Relaxed crystal structures

Y3Ir2 (R-3), relaxed in r2SCAN:
{"group": "R-3", "cell": {"a": 8.535, "c": 16.715}, "sites": [["Y", "3a", 0, 0, 0], ["Y", "6c", 0, 0, 0.1993], ["Y", "18f", 0.404, 0.0793, 0.9289], ["Ir", "18f", 0.3158, 0.0463, 0.0984]]}

YIr (P213), no spin, relaxed in r2SCAN:
{"group": "P2_13", "cell": {"a": 5.501}, "sites": [["Y", "4a", 0.8287, 0.8287, 0.8287], ["Ir", "4a", 0.1678, 0.1678, 0.1678]]}

YIr (Pnma), relaxed in r2SCAN:
{"group": "Pnma", "cell": {"a": 7.49, "b": 4.165, "c": 5.605}, "sites": [["Y", "4c", 0.1762, 0.25, 0.1141], ["Ir", "4c", 0.036, 0.25, 0.6272]]}

Y9Ir7 (R-3), relaxed in r2SCAN:
{"group": "R-3", "cell": {"a": 8.328, "c": 17.706}, "sites": [["Ir", "3a", 0, 0, 0], ["Ir", "18f", 0.3287, -0.0019, 0.1108], ["Y", "3b", 0, 0, 0.5], ["Y", "6c", 0, 0, 0.1691], ["Y", "18f", 0.3333, -0.0014, 0.9452]]}

Y4Ir3 (I-43d), relaxed in PBE:
{"group": "I-43d", "cell": {"a": 8.598}, "sites": [["Y", "16c", 0.0652, 0.0652, 0.0652], ["Ir", "12a", 0.375, 0, 0.25]]}

Y2Ir (Pnma), relaxed in r2SCAN:
{"group": "Pnma", "cell": {"a": 7.235, "b": 4.605, "c": 8.816}, "sites": [["Y", "4c", 0.8589, 0.25, 0.0823], ["Y", "4c", 0.9939, 0.25, 0.6607], ["Ir", "4c", 0.257, 0.25, 0.0904]]}

Y2Ir (Pbcm), relaxed in r2SCAN:
{"group": "Pbcm", "cell": {"a": 6.535, "b": 7.202, "c": 6.572}, "sites": [["Y", "4c", 0.0642, 0.25, 0], ["Y", "4d", 0.3958, 0.8893, 0.25], ["Ir", "4d", 0.2174, 0.5451, 0.25]]}
